Relaxed structures from a DFT study of the aqueous equilibrium [WO2(C2H4NO2)(OH)2]⁻ ⇌ [WO3(C2H4NO2)(OH)]²⁻ + H⁺; ligand, in any protonation state: glycinate

They can include metastable forms and fragments. Learned potentials proposed many of the starting structures.

A dissolved species (2 C, 5 H, 1 N, 6 O and 1 W atoms, charge -2, singlet), relaxed in B3LYP-D4 in a continuum of water:
15
pbc="F F F"
W -1.171 0.031 -1.226
N -0.367 -0.636 0.921
C 1.1 -0.622 0.982
C 1.696 0.39 0.005
O 2.884 0.734 0.136
O 0.927 0.807 -0.931
H -0.723 -1.564 1.158
H -0.76 0.016 1.603
H 1.48 -0.417 1.994
H 1.483 -1.609 0.68
O -0.363 -1.496 -1.715
O -2.812 -0.507 -0.81
O -1.313 0.895 -2.781
O -1.437 1.735 -0.072
H -0.624 2.243 0.055

A dissolved species (2 C, 7 H, 1 N, 7 O and 1 W atoms, charge -2, singlet), relaxed in B3LYP-D4 in a continuum of water:
18
pbc="F F F"
W -0.553 -0.593 -1.507
N 0.707 -0.127 0.557
C 0.896 1.236 1.069
C -0.373 1.875 1.641
O -1.414 1.163 1.764
O -0.283 3.08 1.988
H 0.326 -0.72 1.298
H 1.623 -0.523 0.339
H 1.65 1.263 1.877
H 1.271 1.878 0.259
O 1.284 -0.975 -2.177
O -0.313 1.134 -1.794
O -1.532 -1.122 -2.87
O -0.168 -2.481 -0.703
O -2.005 -0.51 -0.219
H -0.865 -2.744 -0.085
H -1.809 0.056 0.577
H 1.558 -1.889 -2.013

A dissolved species (2 C, 5 H, 1 N, 6 O and 1 W atoms, charge -2, singlet), relaxed in B3LYP-D4 in a continuum of water:
15
pbc="F F F"
W 0.798 1.824 0.719
N 0.759 -0.562 0.026
C -0.124 -1.079 -1.03
C -1.562 -1.352 -0.576
O -2.331 -1.857 -1.431
O -1.887 -1.071 0.617
H 0.698 -1.168 0.849
H 1.725 -0.646 -0.297
H 0.261 -2.022 -1.455
H -0.163 -0.35 -1.854
O 0.639 3.48 1.341
O 0.914 2.041 -1.04
O 2.337 1.262 1.412
O -0.856 1.194 1.503
H -1.208 0.305 1.217

A dissolved species (2 C, 5 H, 1 N, 6 O and 1 W atoms, charge -2, singlet), relaxed in B3LYP-D4 in a continuum of water:
15
pbc="F F F"
W -1.1 0.119 -1.201
N -0.238 -0.662 0.886
C 1.23 -0.644 0.912
C 1.798 0.389 -0.06
O 2.991 0.727 0.041
O 1.004 0.827 -0.965
H -0.585 -1.601 1.092
H -0.615 -0.039 1.601
H 1.634 -0.456 1.917
H 1.611 -1.623 0.582
O -0.374 -1.412 -1.794
O -2.735 -0.387 -0.728
O -1.298 1.061 -2.702
O -1.207 1.799 0.05
H -2.114 1.903 0.37

A dissolved species (2 C, 7 H, 1 N, 7 O and 1 W atoms, charge -2, singlet), relaxed in B3LYP-D4 in a continuum of water:
18
pbc="F F F"
W 0.854 1.498 -0.641
N 0.257 -0.221 0.939
C 0.513 -1.634 0.615
C -0.479 -2.234 -0.386
O -0.197 -3.373 -0.832
O -1.534 -1.588 -0.668
H 0.789 0.017 1.78
H -0.727 -0.123 1.205
H 1.529 -1.739 0.213
H 0.453 -2.259 1.523
O -0.236 2.495 0.78
O 1.09 0.121 -1.755
O 0.758 2.901 -1.731
O 2.438 1.631 0.143
O -1.419 0.985 -1.194
H -0.542 2.056 1.585
H -2.01 1.459 -0.588
H -1.536 0.01 -0.986

A dissolved species (2 C, 7 H, 1 N, 7 O and 1 W atoms, charge -2, singlet), relaxed in B3LYP-D4 in a continuum of water:
18
pbc="F F F"
W 0.616 -1.154 -1.122
N -0.193 0.037 0.881
C -1.398 0.875 0.876
C -1.237 2.207 0.135
O -2.266 2.923 0.049
O -0.095 2.524 -0.314
H 0.591 0.567 1.268
H -0.339 -0.739 1.53
H -1.72 1.126 1.903
H -2.223 0.32 0.409
O 2.156 -1.382 0.271
O -1.036 -0.887 -1.691
O 1.411 -1.948 -2.476
O 1.367 0.608 -1.437
O 0.004 -2.722 -0.055
H 2.79 -0.654 0.208
H 0.883 1.351 -0.981
H 0.688 -3.052 0.546

A dissolved species (2 C, 5 H, 1 N, 6 O and 1 W atoms, charge -2, singlet), relaxed in B3LYP-D4 in a continuum of water:
15
pbc="F F F"
W -0.004 0.683 1.738
N 0.077 -0.686 -0.136
C -0.13 -0.073 -1.454
C -0.117 -1.046 -2.645
O 0.027 -2.277 -2.42
O -0.26 -0.517 -3.783
H 0.981 -1.166 -0.125
H -0.616 -1.427 0.003
H 0.646 0.689 -1.618
H -1.097 0.452 -1.453
O 1.344 1.521 0.929
O -1.669 0.985 1.18
O 0.377 -0.851 2.563
O -0.17 1.837 3.324
H 0.611 1.876 3.898

A dissolved species (2 C, 7 H, 1 N, 7 O and 1 W atoms, charge -2, singlet), relaxed in B3LYP-D4 in a continuum of water:
18
pbc="F F F"
W -1.293 1.234 0.396
N 0.246 -0.073 -1.031
C 1.318 -0.936 -0.518
C 0.824 -2.207 0.18
O -0.407 -2.502 0.113
O 1.699 -2.905 0.752
H -0.339 -0.611 -1.675
H 0.669 0.66 -1.603
H 1.936 -0.367 0.19
H 1.989 -1.269 -1.33
O -2.146 -0.509 0.453
O -1.795 1.787 -1.214
O -0.059 0.508 1.854
O 0.256 2.52 0.335
O -2.426 2.068 1.453
H -1.547 -1.286 0.284
H 0.858 0.81 1.815
H 0.217 3.079 -0.455

A dissolved species (2 C, 5 H, 1 N, 6 O and 1 W atoms, charge -2, singlet), relaxed in B3LYP-D4 in a continuum of water:
15
pbc="F F F"
W -0.073 -0.363 -2.091
N -0.815 -0.372 0.284
C 0.109 -0.452 1.424
C 0.754 0.882 1.813
O 1.472 0.877 2.843
O 0.526 1.901 1.093
H -1.488 0.383 0.444
H -1.374 -1.227 0.265
H -0.393 -0.84 2.327
H 0.918 -1.159 1.182
O -1.799 -0.749 -2.289
O 0.42 1.412 -1.5
O 0.851 -1.767 -1.515
O 0.497 -0.137 -3.758
H 0.395 1.611 -0.522

A dissolved species with 12 outer waters (2 C, 29 H, 1 N, 18 O and 1 W atoms, charge -2, singlet), relaxed in B3LYP-D4 in a continuum of water:
51
pbc="F F F"
W -1.384 0.278 -0.716
N -0.346 -0.782 1.128
C 1.116 -0.73 1.03
C 1.571 0.479 0.23
O 2.777 0.802 0.239
O 0.677 1.1 -0.441
H -0.663 -1.753 1.164
H -0.667 -0.337 1.99
H 1.607 -0.717 2.014
H 1.48 -1.616 0.494
O -0.559 -1.045 -1.61
O -2.941 -0.465 -0.274
O -1.753 1.446 -1.999
O -1.617 1.692 0.8
H -0.806 2.16 1.043
O -0.876 -3.596 -0.735
H -1.651 -3.475 -0.141
H -0.723 -2.686 -1.1
O 3.378 -3.085 -0.761
H 2.675 -3.515 -0.22
H 3.82 -2.447 -0.155
O 1.983 -1.454 -2.576
H 1.084 -1.306 -2.201
H 2.448 -2.022 -1.922
O -3.084 -2.928 0.856
H -3.079 -2.006 0.493
H -2.848 -2.828 1.79
O 1.322 -4.302 0.673
H 1.255 -3.88 1.543
H 0.495 -4.027 0.192
O -2.905 0.757 2.992
H -2.535 1.236 3.748
H -2.425 1.124 2.204
O 4.611 -1.144 0.834
H 3.962 -0.411 0.7
H 4.557 -1.354 1.778
O 3.824 2.823 -1.307
H 4.527 3.221 -0.772
H 3.474 2.08 -0.755
O -5.169 1.204 -0.325
H -4.723 2.054 -0.12
H -4.427 0.559 -0.315
O -0.601 3.669 -3.151
H -1.058 2.869 -2.802
H 0.098 3.827 -2.479
O 1.203 3.792 -1.002
H 0.939 2.877 -0.76
H 2.162 3.685 -1.181
O -3.577 3.459 0.277
H -3.808 3.87 1.123
H -2.819 2.847 0.488

A dissolved species with 12 outer waters (2 C, 29 H, 1 N, 18 O and 1 W atoms, charge -2, singlet), relaxed in B3LYP-D4 in a continuum of water:
51
pbc="F F F"
W -1.002 -0.296 -0.277
N -0.401 -0.515 1.986
C 1.044 -0.375 2.186
C 1.668 0.516 1.124
O 2.833 0.927 1.272
O 0.951 0.765 0.09
H -0.722 -1.413 2.37
H -0.899 0.213 2.503
H 1.3 0.015 3.182
H 1.523 -1.361 2.085
O 0.087 -1.723 -0.469
O -2.57 -1.068 0.06
O -1.098 0.292 -1.963
O -1.626 1.484 0.501
H -1.13 2.287 0.253
O -0.72 -4.08 0.59
H -1.622 -4.106 0.199
H -0.342 -3.243 0.211
O 1.003 0.72 -3.627
H 0.174 0.523 -3.126
H 1.365 1.48 -3.119
O -3.609 -1.461 2.571
H -3.318 -1.338 1.637
H -2.92 -2.055 2.932
O -1.99 2.822 -2.647
H -1.522 3.34 -1.961
H -1.723 1.896 -2.44
O 4.281 0.02 -0.955
H 3.56 -0.491 -1.403
H 3.851 0.361 -0.141
O 1.764 2.645 -1.72
H 1.599 1.93 -1.06
H 2.744 2.717 -1.796
O 4.5 2.484 -2.106
H 5.079 2.998 -1.523
H 4.502 1.567 -1.724
O -3.076 1.354 2.804
H -2.572 1.468 1.958
H -3.277 0.395 2.833
O -3.294 -3.645 -0.435
H -3.359 -3.765 -1.394
H -3.084 -2.685 -0.311
O 2.225 -1.357 -2.183
H 1.499 -1.523 -1.533
H 1.855 -0.656 -2.768
O -0.38 3.88 -0.558
H -0.269 4.756 -0.16
H 0.493 3.642 -0.949
O -1.396 -3.168 3.055
H -1.112 -3.584 2.198
H -0.866 -3.59 3.747

A dissolved species with 12 outer waters (2 C, 29 H, 1 N, 18 O and 1 W atoms, charge -2, singlet), relaxed in B3LYP-D4 in a continuum of water:
51
pbc="F F F"
W 1.58 0.336 0.337
N 0.873 -2.017 0.303
C -0.175 -2.467 -0.622
C -1.52 -1.79 -0.398
O -2.332 -1.801 -1.365
O -1.762 -1.299 0.743
H 0.645 -2.319 1.255
H 1.734 -2.514 0.066
H -0.355 -3.553 -0.532
H 0.156 -2.279 -1.648
O 2.045 1.995 0.738
O 0.927 0.431 -1.296
O 3.164 -0.516 0.341
O 0.232 0.236 1.742
H -0.482 -0.422 1.545
O 3.441 -2.095 -2.055
H 3.379 -1.526 -1.261
H 2.696 -1.806 -2.623
O -3.675 0.527 1.281
H -4.1 0.289 2.119
H -3.013 -0.196 1.106
O 1.502 6.237 -0.049
H 1.567 5.593 0.701
H 1.652 7.103 0.358
O -1.572 2.369 1.472
H -0.869 1.688 1.564
H -2.401 1.841 1.46
O 4.141 -2.804 1.48
H 4.189 -3.428 0.741
H 3.785 -1.976 1.077
O 1.693 4.412 1.987
H 0.824 4.363 2.448
H 1.809 3.533 1.554
O 1.297 -0.988 -3.611
H 1.144 -0.421 -2.82
H 0.429 -1.428 -3.755
O -4.757 -0.589 -1.085
H -4.605 -0.077 -0.263
H -3.886 -1.045 -1.214
O -0.82 4.303 3.195
H -0.783 3.931 4.089
H -1.191 3.577 2.629
O 5.534 0.825 0.197
H 4.675 0.337 0.242
H 6.198 0.132 0.068
O -1.301 -2.089 -3.896
H -1.291 -3.036 -4.101
H -1.69 -2.033 -2.986
O -6.609 -2.545 -0.574
H -6.19 -3.151 0.054
H -5.928 -1.845 -0.738

A dissolved species with 12 outer waters (2 C, 29 H, 1 N, 18 O and 1 W atoms, charge -2, singlet), relaxed in B3LYP-D4 in a continuum of water:
51
pbc="F F F"
W 1.081 0.146 1.199
N 0.847 -2.127 0.319
C 0.002 -2.429 -0.845
C -1.49 -2.501 -0.539
O -2.247 -2.771 -1.512
O -1.885 -2.308 0.645
H 0.632 -2.781 1.076
H 1.818 -2.329 0.06
H 0.279 -3.393 -1.304
H 0.155 -1.656 -1.612
O 1.038 1.772 1.93
O 1.262 0.488 -0.541
O 2.574 -0.557 1.865
O -0.605 -0.397 1.94
H -1.078 -1.167 1.52
O -5.342 0.367 1.904
H -6.145 0.237 2.429
H -5.067 -0.547 1.641
O -1.351 -3.221 -4.051
H -1.707 -4.091 -4.284
H -1.65 -3.07 -3.12
O -2.697 2.423 0.803
H -1.875 2.947 0.663
H -3.417 3.061 0.698
O 0.308 2.541 -2.027
H 0.678 1.758 -1.546
H 1.073 2.951 -2.458
O 3.339 3.283 2.133
H 3.967 2.629 1.747
H 2.491 2.78 2.146
O 4.051 -2.194 0.162
H 4.22 -1.623 -0.602
H 3.616 -1.598 0.812
O 4.788 1.123 1.097
H 4.119 0.522 1.487
H 4.549 1.118 0.142
O -4.959 -2.87 -1.493
H -3.966 -2.868 -1.5
H -5.209 -3.797 -1.629
O -4.564 -2.164 1.192
H -4.92 -2.415 0.311
H -3.587 -2.211 1.043
O 3.778 1.047 -1.502
H 2.865 0.803 -1.212
H 4.074 0.305 -2.05
O 2.21 5.237 0.474
H 2.713 4.59 1.02
H 1.318 4.835 0.424
O -0.233 3.706 0.429
H -0.069 3.376 -0.486
H 0.222 3.041 1.001

A dissolved species with 12 outer waters (2 C, 31 H, 1 N, 19 O and 1 W atoms, charge -2, singlet), relaxed in B3LYP-D4 in a continuum of water:
54
pbc="F F F"
W 0.014 0.355 -0.997
N 0.987 -0.093 1.191
C 1.211 1.024 2.12
C -0.064 1.791 2.455
O -1.165 1.166 2.465
O 0.062 3.011 2.754
H 0.424 -0.812 1.651
H 1.888 -0.537 1
H 1.624 0.669 3.082
H 1.943 1.709 1.681
O 1.942 0.426 -1.49
O 0.034 2.043 -0.504
O -0.721 0.362 -2.584
O 0.333 -1.711 -0.992
O -1.607 -0.098 0.05
H 0.074 -2.204 -0.196
H -1.619 0.357 0.925
H 2.395 -0.418 -1.687
O -1.295 -1.341 3.645
H -1.227 -0.442 3.24
H -0.462 -1.458 4.127
O -1.095 -3.205 -2.761
H -0.598 -2.59 -2.163
H -1.767 -3.597 -2.166
O 2.685 -2.327 -1.973
H 3.272 -2.683 -1.288
H 1.794 -2.21 -1.527
O 3.387 2.488 -0.373
H 2.886 1.721 -0.744
H 4.016 2.09 0.247
O 1.928 4.419 1.136
H 1.298 3.932 1.71
H 2.382 3.723 0.615
O 2.288 2.004 -3.755
H 2.164 1.448 -2.952
H 3.081 2.526 -3.564
O -2.171 3.754 -0.352
H -1.393 3.159 -0.409
H -2.2 4.03 0.591
O -2.147 4.505 2.367
H -2.895 4.101 2.832
H -1.365 3.934 2.597
O -3.859 -1.175 -1.192
H -3.673 -2.13 -1.09
H -3.092 -0.742 -0.758
O -1.462 -2.608 1.16
H -1.607 -1.732 0.728
H -1.399 -2.367 2.111
O 1.351 -4.364 -3.515
H 0.441 -4.073 -3.278
H 1.922 -3.724 -3.042
O -2.969 -3.871 -0.731
H -2.483 -3.586 0.079
H -3.491 -4.645 -0.475

A dissolved species with 12 outer waters (2 C, 31 H, 1 N, 19 O and 1 W atoms, charge -2, singlet), relaxed in B3LYP-D4 in a continuum of water:
54
pbc="F F F"
W 0.659 -0.922 -0.973
N 1.938 -0.372 1.017
C 2.2 1.011 1.433
C 0.983 1.732 2
O -0.056 1.064 2.29
O 1.09 2.976 2.172
H 1.546 -0.901 1.8
H 2.835 -0.819 0.817
H 2.981 1.058 2.212
H 2.569 1.585 0.573
O 2.43 -1.533 -1.592
O 1.031 0.738 -1.455
O -0.415 -1.508 -2.253
O 0.8 -2.714 0.058
O -0.8 -0.517 0.255
H 0.003 -2.942 0.575
H -0.559 0.014 1.052
H 2.71 -2.442 -1.357
O 2.834 -4.195 -0.615
H 3.48 -4.197 0.107
H 2.014 -3.762 -0.233
O -0.612 -1.568 3.405
H -0.994 -2.059 2.65
H -0.385 -0.688 3.05
O -1.718 -3.257 1.35
H -2.144 -3.122 0.465
H -1.9 -4.178 1.59
O -2.842 0.989 -0.626
H -2.142 0.35 -0.331
H -2.311 1.656 -1.123
O -0.955 4.215 0.709
H -0.171 3.908 1.214
H -1.674 3.674 1.108
O -1.807 0.099 -4.002
H -1.98 -0.463 -4.771
H -1.307 -0.481 -3.381
O 4.543 0.169 -1.284
H 5.336 -0.383 -1.356
H 3.79 -0.461 -1.406
O 3.205 4.409 1.2
H 2.451 3.877 1.558
H 2.989 5.325 1.426
O -0.939 2.729 -1.673
H -0.209 2.074 -1.602
H -0.867 3.284 -0.861
O -2.576 2.239 1.894
H -1.712 1.836 2.138
H -2.803 1.8 1.044
O -2.644 -2.892 -1.207
H -3.345 -2.219 -1.378
H -1.842 -2.491 -1.607
O -4.449 -0.847 -1.824
H -4.361 -0.77 -2.786
H -3.898 -0.106 -1.462
